Relaxed structures: I41/amd YSi2(001) on Fd-3m YNi2(100)

8 cells of YSi2(001) on 5 of YNi2(100), with [110] along [01-3]; the film is strained by +0.4% and +0.4% in the plane and −0.5% along its normal. The learned potential PET-MAD placed the film on the substrate, for up to three pairs of terminations. DFT then relaxed up to 6 Å on each side of the interface, with the rest of the substrate held and the rest of the film rigid, and the same atoms of each slab alone.

The interface (70 Ni, 64 Si and 67 Y atoms), relaxed in r2SCAN+rVV10:
201
Lattice="5.0211 10.0423 0 -10.0423 5.0211 0 0 0 40.32" pbc="T T F"
Y 0.005 2.504 7.28
Y -5.016 7.525 7.28
Y 0.005 7.525 7.28
Y -5.016 12.546 7.28
Y 0.005 12.546 7.28
Ni -7.529 3.778 8.319
Ni -2.508 3.778 8.319
Ni -7.529 6.256 8.323
Ni -2.507 6.255 8.323
Ni 2.514 6.255 8.323
Ni -7.529 8.799 8.319
Ni -2.508 8.799 8.319
Ni 2.513 8.799 8.319
Ni -2.507 11.277 8.323
Ni 2.514 11.277 8.323
Y -5.021 5.015 9.171
Y 0.001 5.015 9.171
Y -5.021 10.036 9.171
Y 0.001 10.036 9.171
Y -5.021 15.057 9.171
Ni -3.793 2.509 9.956
Ni -1.231 2.509 9.957
Ni 1.228 2.509 9.956
Ni -6.252 7.53 9.957
Ni -3.793 7.53 9.956
Ni -1.231 7.53 9.957
Ni 1.228 7.53 9.956
Ni -6.252 12.551 9.957
Ni -3.793 12.551 9.956
Ni -1.231 12.551 9.957
Y -7.531 5.021 10.908
Y -2.51 5.021 10.908
Y 2.512 5.021 10.908
Y -2.51 10.043 10.908
Y 2.512 10.043 10.908
Ni 0.001 1.257 11.766
Ni -5.02 3.762 11.763
Ni 0.001 3.762 11.763
Ni -5.021 6.278 11.766
Ni 0.001 6.278 11.766
Ni -5.02 8.783 11.763
Ni 0.001 8.783 11.763
Ni -5.021 11.299 11.766
Ni 0.001 11.299 11.766
Ni -5.02 13.804 11.763
Y -2.511 2.511 12.647
Y -7.532 7.532 12.647
Y -2.511 7.532 12.647
Y 2.511 7.532 12.647
Y -2.511 12.553 12.647
Ni -8.787 5.021 13.534
Ni -6.276 5.021 13.534
Ni -3.766 5.021 13.534
Ni -1.255 5.021 13.534
Ni 1.255 5.021 13.534
Ni -6.276 10.042 13.534
Ni -3.766 10.042 13.534
Ni -1.255 10.042 13.534
Ni 1.255 10.042 13.534
Ni 3.766 10.042 13.534
Y -0.012 2.512 14.407
Y -5.035 2.613 14.42
Y -0.01 7.488 14.439
Y -5.021 12.612 14.417
Y -5.037 7.435 14.464
Ni -2.467 1.254 15.256
Ni -7.55 3.776 15.326
Ni -2.523 3.815 15.27
Ni 2.493 6.244 15.262
Ni -7.577 6.302 15.323
Ni -2.539 6.251 15.32
Ni -7.587 8.808 15.298
Ni -2.485 8.778 15.287
Ni 2.554 8.782 15.294
Ni -2.473 11.299 15.305
Y -4.99 9.994 16.07
Y 0.144 10.145 16.116
Y -9.929 5.038 16.387
Y -5.253 5.02 16.4
Y -0.11 4.977 16.362
Ni -3.744 2.6 16.946
Ni 1.194 7.447 16.935
Ni -6.208 12.415 16.947
Ni -1.295 2.513 16.97
Ni 1.21 2.535 17.04
Ni -3.839 7.565 17.024
Ni -3.724 12.533 17.026
Ni -1.313 7.538 17.06
Ni -6.397 7.591 17.16
Ni -1.275 12.582 17.161
Y -2.433 10.044 17.963
Y -7.444 10.14 17.986
Y -2.709 5.264 18.252
Y 2.493 9.341 18.267
Ni -0.016 8.955 18.614
Si -2.486 2.126 18.815
Ni -4.945 8.965 18.775
Si -4.993 11.316 18.792
Ni 0.295 11.34 18.751
Ni -0.219 1.241 18.881
Ni -4.806 3.693 18.946
Y -7.501 4.902 18.897
Ni -5.204 6.445 18.872
Ni -4.984 13.561 18.925
Ni -0.493 3.722 19.122
Ni 0.293 6.465 19.117
Si -8.363 7.647 19.223
Ni -2.967 12.23 19.286
Si -1.627 7.635 19.359
Si -3.772 7.478 20.184
Si 1.163 4.757 20.328
Si -1.059 12.387 20.307
Si 4.136 9.792 20.463
Si -2.427 3.614 20.574
Si 0.255 8.332 20.747
Y 2.776 7.18 21.407
Y -6.257 8.5 21.398
Y 1.432 10.961 21.409
Y -4.877 4.834 21.531
Y -2.28 9.794 21.475
Y 0.024 2.229 21.695
Y -1.216 5.907 21.672
Y -3.643 13.384 21.71
Si -7.442 5.962 22.196
Si -4.848 10.904 22.471
Si -3.611 7.302 22.622
Si 1.332 4.757 22.652
Si 3.857 9.691 22.744
Si -0.856 12.28 22.733
Si -2.799 3.3 22.915
Si 1.704 8.988 23.615
Si -9.18 5.358 23.746
Si -5.613 6.597 23.684
Si -1.5 7.99 23.661
Si -6.723 10.377 23.737
Si -2.922 11.567 23.749
Si -0.649 4.049 23.785
Y -8.025 7.865 24.91
Y -4.256 9.098 24.943
Y -1.745 1.526 25.002
Y -6.765 4.083 24.965
Y -3.026 5.402 24.992
Y 0.765 6.563 24.983
Y -0.497 10.382 25.021
Y -5.514 12.843 24.957
Si -4.264 2.825 26.044
Si -0.498 4.081 26.044
Si -9.285 5.336 26.044
Si -5.519 6.591 26.044
Si -1.753 7.847 26.044
Si 2.013 9.102 26.044
Si -6.774 10.357 26.044
Si -3.008 11.612 26.044
Si 0.138 2.202 27.286
Si -4.883 4.713 27.286
Si -1.117 5.968 27.286
Si 2.649 7.223 27.286
Si -6.138 8.479 27.286
Si -2.372 9.734 27.286
Si 1.394 10.989 27.286
Si -3.627 13.5 27.286
Y -2.374 3.456 28.4
Y 1.392 4.711 28.4
Y -7.395 5.966 28.4
Y -3.629 7.222 28.4
Y 0.137 8.477 28.4
Y 3.903 9.732 28.4
Y -4.884 10.988 28.4
Y -1.119 12.243 28.4
Si 0.137 2.199 29.591
Si -4.885 4.71 29.591
Si -1.119 5.965 29.591
Si 2.647 7.22 29.591
Si -6.14 8.476 29.591
Si -2.374 9.731 29.591
Si 1.392 10.986 29.591
Si -3.629 13.497 29.591
Si -1.748 1.574 30.829
Si -6.769 4.085 30.829
Si -3.003 5.34 30.829
Si 0.763 6.595 30.829
Si -8.024 7.851 30.829
Si -4.258 9.106 30.829
Si -0.492 10.361 30.829
Si -5.513 12.872 30.829
Y -4.257 2.825 32.026
Y -0.491 4.08 32.026
Y -9.278 5.335 32.026
Y -5.512 6.591 32.026
Y -1.746 7.846 32.026
Y 2.02 9.101 32.026
Y -6.767 10.357 32.026
Y -3.001 11.612 32.026
Si -1.749 1.567 33.114
Si -6.77 4.077 33.114
Si -3.004 5.332 33.114
Si 0.762 6.588 33.114
Si -8.025 7.843 33.114
Si -4.26 9.098 33.114
Si -0.494 10.353 33.114
Si -5.515 12.864 33.114

The strained slab of I41/amd YSi2(001) alone (64 Si and 32 Y atoms), relaxed in r2SCAN+rVV10:
96
Lattice="5.0211 10.0423 0 -10.0423 5.0211 0 0 0 25.92" pbc="T T F"
Si -2.406 3.48 6.56
Si 1.36 4.735 6.56
Si -7.427 5.991 6.56
Si -3.661 7.246 6.56
Si 0.105 8.501 6.56
Si 3.871 9.757 6.56
Si -4.917 11.012 6.56
Si -1.151 12.267 6.56
Y 0.105 2.225 7.686
Y -4.916 4.736 7.686
Y -1.15 5.991 7.686
Y 2.616 7.246 7.685
Y -6.172 8.502 7.685
Y -2.406 9.757 7.686
Y 1.36 11.012 7.685
Y -3.661 13.523 7.686
Si -2.406 3.481 8.824
Si 1.36 4.737 8.824
Si -7.427 5.992 8.824
Si -3.661 7.247 8.824
Si 0.105 8.502 8.824
Si 3.871 9.758 8.824
Si -4.916 11.013 8.824
Si -1.15 12.268 8.824
Si -4.288 2.852 10.043
Si -0.522 4.107 10.043
Si -9.309 5.363 10.043
Si -5.543 6.618 10.043
Si -1.778 7.873 10.043
Si 1.988 9.129 10.043
Si -6.799 10.384 10.043
Si -3.033 11.639 10.043
Y -1.778 1.597 11.236
Y -6.799 4.108 11.236
Y -3.033 5.363 11.236
Y 0.733 6.618 11.236
Y -8.054 7.874 11.236
Y -4.288 9.129 11.236
Y -0.523 10.384 11.236
Y -5.544 12.895 11.236
Si -4.291 2.852 12.335
Si -0.525 4.107 12.335
Si -9.312 5.362 12.335
Si -5.546 6.618 12.335
Si -1.781 7.873 12.335
Si 1.985 9.128 12.335
Si -6.802 10.383 12.335
Si -3.036 11.639 12.335
Si 0.111 2.228 13.576
Si -4.91 4.739 13.576
Si -1.144 5.994 13.576
Si 2.622 7.25 13.576
Si -6.165 8.505 13.576
Si -2.4 9.76 13.576
Si 1.366 11.015 13.576
Si -3.655 13.526 13.576
Y -2.401 3.482 14.691
Y 1.365 4.738 14.691
Y -7.422 5.993 14.691
Y -3.656 7.248 14.691
Y 0.109 8.504 14.691
Y 3.875 9.759 14.691
Y -4.912 11.014 14.691
Y -1.146 12.269 14.691
Si 0.109 2.226 15.882
Si -4.912 4.736 15.882
Si -1.146 5.992 15.882
Si 2.62 7.247 15.882
Si -6.167 8.502 15.882
Si -2.401 9.757 15.882
Si 1.365 11.013 15.882
Si -3.657 13.523 15.882
Si -1.775 1.601 17.12
Si -6.796 4.111 17.12
Si -3.03 5.366 17.12
Si 0.736 6.622 17.12
Si -8.051 7.877 17.12
Si -4.285 9.132 17.12
Si -0.52 10.388 17.12
Si -5.541 12.898 17.12
Y -4.284 2.851 18.317
Y -0.518 4.106 18.317
Y -9.305 5.362 18.317
Y -5.539 6.617 18.317
Y -1.773 7.872 18.317
Y 1.992 9.128 18.317
Y -6.795 10.383 18.317
Y -3.029 11.638 18.317
Si -1.776 1.593 19.405
Si -6.797 4.104 19.405
Si -3.032 5.359 19.405
Si 0.734 6.614 19.405
Si -8.053 7.869 19.405
Si -4.287 9.125 19.405
Si -0.521 10.38 19.405
Si -5.542 12.89 19.405

The interface (70 Ni, 64 Si and 67 Y atoms), relaxed in r2SCAN+rVV10:
201
Lattice="5.0211 10.0423 0 -10.0423 5.0211 0 0 0 40.32" pbc="T T F"
Ni -7.528 3.786 7.192
Ni -2.507 3.786 7.192
Ni -7.53 6.259 7.195
Ni -2.509 6.259 7.195
Ni 2.512 6.259 7.195
Ni -7.528 8.807 7.192
Ni -2.507 8.807 7.192
Ni 2.514 8.807 7.192
Ni -2.509 11.28 7.195
Ni 2.512 11.28 7.195
Y 0.001 0 7.508
Y -5.021 5.021 7.508
Y 0.001 5.021 7.508
Y -5.021 10.042 7.508
Y 0.001 10.042 7.508
Ni -3.79 2.511 8.77
Ni -1.227 2.511 8.768
Ni 1.231 2.511 8.77
Ni -6.248 7.532 8.768
Ni -3.79 7.532 8.77
Ni -1.227 7.532 8.768
Ni 1.231 7.532 8.77
Ni -6.248 12.553 8.768
Ni -3.79 12.553 8.77
Ni -1.227 12.553 8.768
Y -7.529 5.019 9.562
Y -2.508 5.019 9.562
Y -7.529 10.04 9.562
Y -2.508 10.04 9.562
Y 2.513 10.04 9.562
Ni 0.001 1.236 10.466
Ni -5.019 3.783 10.466
Ni 0.002 3.783 10.466
Ni -5.02 6.257 10.466
Ni 0.001 6.257 10.466
Ni -5.019 8.804 10.466
Ni 0.002 8.804 10.466
Ni -5.02 11.278 10.466
Ni 0.001 11.278 10.466
Ni -5.019 13.825 10.466
Y -2.51 2.508 11.341
Y -7.532 7.53 11.341
Y -2.51 7.53 11.341
Y 2.511 7.53 11.341
Y -2.51 12.551 11.341
Ni -8.787 5.021 12.235
Ni -6.276 5.021 12.235
Ni -3.766 5.021 12.235
Ni -1.255 5.021 12.235
Ni 1.255 5.021 12.235
Ni -6.276 10.042 12.235
Ni -3.766 10.042 12.235
Ni -1.255 10.042 12.235
Ni 1.255 10.042 12.235
Ni 3.766 10.042 12.235
Y -5.008 2.582 13.145
Y 0.001 2.558 13.119
Y -5.018 7.452 13.125
Y -0.009 7.493 13.1
Y -5.033 12.555 13.109
Ni -2.487 1.29 13.968
Ni -7.519 3.772 14.002
Ni -2.496 3.813 13.99
Ni -7.511 6.291 14.023
Ni -2.541 6.267 14.027
Ni 2.485 6.266 13.977
Ni -7.519 8.784 14.01
Ni -2.523 8.766 14.017
Ni 2.505 8.794 13.989
Ni -2.492 11.292 13.971
Y -4.997 9.956 14.838
Y -0.008 10.01 14.812
Y -9.895 5.078 14.874
Y 0.022 5.057 14.956
Y -5.165 5.05 15.11
Ni -3.857 12.504 15.624
Ni -3.737 2.603 15.723
Ni 3.694 7.496 15.688
Ni -1.23 2.59 15.764
Ni -8.741 7.546 15.791
Ni -3.789 7.502 15.833
Ni -1.33 7.529 15.803
Ni 1.221 7.535 15.764
Ni -1.247 12.559 15.752
Ni -6.311 7.511 15.862
Y 2.56 10.232 16.543
Y -7.442 10.066 16.638
Y -2.487 10.234 16.645
Y -2.464 4.931 16.719
Y -7.647 4.396 17.137
Ni 0.113 11.338 17.305
Ni -5.157 13.735 17.339
Ni -0.03 8.786 17.432
Ni 0.001 1.35 17.451
Ni 0.042 3.821 17.53
Ni -5.007 11.283 17.459
Ni -5.027 8.776 17.57
Ni -4.895 3.667 17.685
Ni -5.043 6.275 17.672
Ni -0.051 6.392 17.703
Y -7.641 7.409 18.455
Y -2.637 7.625 18.495
Y 2.575 7.667 18.497
Si 0.91 10.108 18.966
Y -2.324 2.457 19.12
Si 1.148 5.131 19.144
Si 4.326 10.068 19.053
Si -4.345 12.609 19.166
Si -3.744 5.032 19.265
Si -4.053 10.086 19.253
Si -6.085 4.984 19.439
Y -1.396 11.825 19.427
Si -0.049 7.936 19.759
Si 4.174 8.548 20.878
Si 1.493 3.632 20.971
Y -0.993 5.134 21.348
Y -5.909 7.444 21.542
Y 0.326 1.106 21.617
Y 2.746 6.134 21.614
Y -4.702 3.812 21.747
Y -2.236 8.86 21.69
Y 1.617 9.904 21.66
Y -3.481 12.484 21.865
Si -2.124 2.497 22.357
Si -0.891 11.311 22.353
Si -3.421 6.304 22.457
Si -7.269 5.003 22.629
Si 0.333 7.479 22.561
Si -4.823 10.013 22.6
Si 0.919 5.425 23.728
Si -7.886 7.055 23.734
Si 3.492 10.535 23.748
Si -2.761 4.395 23.752
Si -4.119 8.12 23.803
Si -0.353 9.424 23.788
Si -5.487 12.07 23.769
Si -1.537 13.126 23.829
Y 0.968 11.902 24.949
Y -0.358 3.095 24.997
Y -5.347 5.637 24.993
Y -1.574 6.88 24.97
Y 2.12 8.115 25.018
Y -6.611 9.399 25.026
Y -2.868 10.639 24.979
Y -4.072 14.427 25.051
Si -2.846 4.363 26.099
Si 0.92 5.618 26.099
Si -7.867 6.873 26.099
Si -4.101 8.129 26.099
Si -0.335 9.384 26.099
Si 3.431 10.639 26.099
Si -5.356 11.895 26.099
Si -1.59 13.15 26.099
Si 0.291 1.234 27.341
Si -4.73 3.745 27.341
Si -0.964 5 27.341
Si 2.802 6.255 27.341
Si -5.985 7.511 27.341
Si -2.22 8.766 27.341
Si 1.546 10.021 27.341
Si -3.475 12.532 27.341
Y -2.22 2.487 28.455
Y 1.546 3.743 28.455
Y -7.241 4.998 28.455
Y -3.475 6.253 28.455
Y 0.291 7.508 28.455
Y 4.057 8.764 28.455
Y -4.73 10.019 28.455
Y -0.964 11.274 28.455
Si 0.29 1.231 29.646
Si -4.731 3.742 29.646
Si -0.965 4.997 29.646
Si 2.801 6.252 29.646
Si -5.987 7.508 29.646
Si -2.221 8.763 29.646
Si 1.545 10.018 29.646
Si -3.476 12.529 29.646
Si -0.335 3.115 30.884
Si -5.356 5.625 30.884
Si -1.59 6.88 30.884
Si 2.176 8.136 30.884
Si -6.611 9.391 30.884
Si -2.845 10.646 30.884
Si 0.92 11.902 30.884
Si -4.101 14.412 30.884
Y -2.85 4.368 32.081
Y 0.916 5.623 32.081
Y -7.871 6.879 32.081
Y -4.106 8.134 32.081
Y -0.34 9.389 32.081
Y 3.426 10.645 32.081
Y -5.361 11.9 32.081
Y -1.595 13.155 32.081
Si -0.34 3.109 33.169
Si -5.361 5.62 33.169
Si -1.596 6.875 33.169
Si 2.17 8.13 33.169
Si -6.617 9.385 33.169
Si -2.851 10.641 33.169
Si 0.915 11.896 33.169
Si -4.106 14.406 33.169
